Relaxed surfaces of PrNaO2 (I41/amd)

Miller indices refer to the conventional cell with roughly a = 4.8 Å, c = 11.0 Å. A slab's termination, or an adsorbate's site, needn't be the most stable one. Unless it was free, the lattice is the bulk crystal's, which may come from another functional.

A (001) slab (6 Na, 12 O and 6 Pr atoms), relaxed in r2SCAN+rVV10:
24
Lattice="4.7778 0 0 0 4.7778 0 0 0 29.9275" pbc="T T F"
O 0 2.389 8.041
Pr 2.389 2.389 8.097
Na 0 0 8.231
O 2.389 0 8.412
O 2.389 2.389 10.404
Na 0 2.389 10.568
Pr 2.389 0 10.823
O 0 0 11.123
O 2.389 0 13.254
Pr 0 0 13.567
Na 2.389 2.389 13.647
O 0 2.389 13.938
O 0 0 15.989
Na 2.389 0 16.28
Pr 0 2.389 16.36
O 2.389 2.389 16.674
O 0 2.389 18.805
Pr 2.389 2.389 19.105
Na 0 0 19.36
O 2.389 0 19.524
O 2.389 2.389 21.516
Na 0 2.389 21.697
Pr 2.389 0 21.83
O 0 0 21.886

A (100) slab (10 Na, 20 O and 10 Pr atoms), relaxed in r2SCAN+rVV10:
40
Lattice="4.7778 0 0 0 10.984 0 0 0 25.1156" pbc="T T F"
Na 0 5.584 7.739
Na 2.389 8.146 7.739
O 2.389 0.336 7.797
O 0 2.41 7.797
Pr 2.389 2.798 7.836
Pr 0 10.932 7.836
O 2.389 5.139 7.851
O 0 8.591 7.851
O 2.389 2.977 10.13
O 0 10.753 10.13
Na 2.389 0.07 10.159
Na 0 2.676 10.159
Pr 2.389 5.503 10.163
O 0 5.824 10.195
O 2.389 7.906 10.195
Pr 0 8.227 10.163
Pr 0 0.004 12.558
O 2.389 0.304 12.558
O 0 2.442 12.558
Pr 2.389 2.742 12.558
O 2.389 5.105 12.558
Na 0 5.425 12.558
Na 2.389 8.305 12.558
O 0 8.625 12.558
O 0 5.824 14.92
O 2.389 7.906 14.92
Na 2.389 0.07 14.957
Na 0 2.676 14.957
O 2.389 2.977 14.985
Pr 2.389 5.503 14.953
Pr 0 8.227 14.953
O 0 10.753 14.985
O 2.389 0.336 17.319
O 0 2.41 17.319
Pr 2.389 2.798 17.279
O 2.389 5.139 17.265
O 0 8.591 17.265
Pr 0 10.932 17.279
Na 0 5.584 17.376
Na 2.389 8.146 17.376

A (101) slab (6 Na, 12 O and 6 Pr atoms), relaxed in r2SCAN+rVV10:
24
Lattice="4.7778 0 0 -2.3889 5.9891 0 0 0 27.6085" pbc="T T F"
Na 0 1.91 7.902
O 2.389 1.962 8.023
Pr 2.389 4.018 8.975
O 0 4.287 9.079
O 0 0.348 9.795
Pr 2.389 0.584 9.898
O 2.389 2.887 10.956
Na 0 3.105 11.112
Na 2.389 5.669 12.146
O 0 5.955 12.28
Pr 2.389 2.164 13.271
O 0 2.46 13.392
O 2.389 4.414 14.217
Pr 0 4.709 14.338
O 2.389 0.919 15.328
Na 0 1.204 15.463
Na 2.389 3.768 16.497
O 0 3.986 16.653
Pr 2.389 0.3 17.711
O 0 0.536 17.814
O 2.389 2.586 18.53
Pr 0 2.855 18.634
O 0 4.911 19.586
Na 2.389 4.963 19.706

A (105) slab (12 Na, 24 O and 12 Pr atoms), relaxed in r2SCAN+rVV10:
48
Lattice="4.7778 0 0 -2.3889 13.1466 0 0 0 27.0366" pbc="T T F"
Na 2.389 3.506 8.027
O 0 3.552 8.189
Pr 0 8.789 8.378
O 2.389 8.984 8.544
O 2.389 1.284 8.817
Pr 0 1.352 8.85
O 0 6.949 9.496
Na 2.389 6.952 9.747
Na 0 12.445 9.998
O 2.389 12.423 10.134
Pr 0 4.665 10.203
O 0 10.03 10.257
O 2.389 4.755 10.555
Pr 2.389 10.15 10.702
O 0 2.304 10.999
Na 2.389 2.374 11.076
Na 0 7.875 11.759
O 2.389 8.052 12.004
Pr 0 0.254 12.295
O 2.389 0.355 12.539
O 0 5.574 12.549
Pr 2.389 5.712 12.823
O 2.389 11.085 12.929
Na 0 11.303 13.461
Na 0 3.486 13.576
O 2.389 3.704 14.108
Pr 2.389 9.078 14.214
O 0 1.287 14.498
O 0 9.215 14.488
Pr 2.389 1.389 14.742
O 2.389 6.737 15.033
Na 0 6.914 15.278
Na 2.389 12.415 15.96
O 0 12.485 16.037
Pr 2.389 4.639 16.334
O 2.389 10.034 16.482
O 0 4.759 16.78
Pr 0 10.124 16.834
O 2.389 2.366 16.903
Na 0 2.344 17.039
Na 2.389 7.837 17.29
O 0 7.84 17.541
Pr 2.389 0.29 18.186
O 0 0.359 18.219
O 2.389 5.805 18.492
Pr 0 6 18.659
O 0 11.237 18.847
Na 2.389 11.283 19.01

A (001) slab (8 Na, 16 O and 8 Pr atoms), relaxed in r2SCAN+rVV10 with the first 8 atoms held:
32
Lattice="4.7778 0 0 0 4.7778 0 0 0 35.4195" pbc="T T F"
O 0 0 16.018
Na 2.389 0 16.337
Pr 0 2.389 16.337
O 2.389 2.389 16.656
O 0 2.389 18.764
Na 0 0 19.083
Pr 2.389 2.389 19.083
O 2.389 0 19.402
O 0 2.389 8.05
Pr 2.389 2.389 8.105
Na 0 0 8.233
O 2.389 0 8.417
O 2.389 2.389 10.411
Na 0 2.389 10.583
Pr 2.389 0 10.829
O 0 0 11.136
O 2.389 0 13.257
Pr 0 0 13.572
Na 2.389 2.389 13.658
O 0 2.389 13.925
O 2.389 2.389 21.495
Pr 2.389 0 21.848
Na 0 2.389 21.762
O 0 0 22.162
O 2.389 0 24.283
Pr 0 0 24.59
Na 2.389 2.389 24.836
O 0 2.389 25.008
O 0 0 27.002
Na 2.389 0 27.186
Pr 0 2.389 27.314
O 2.389 2.389 27.369
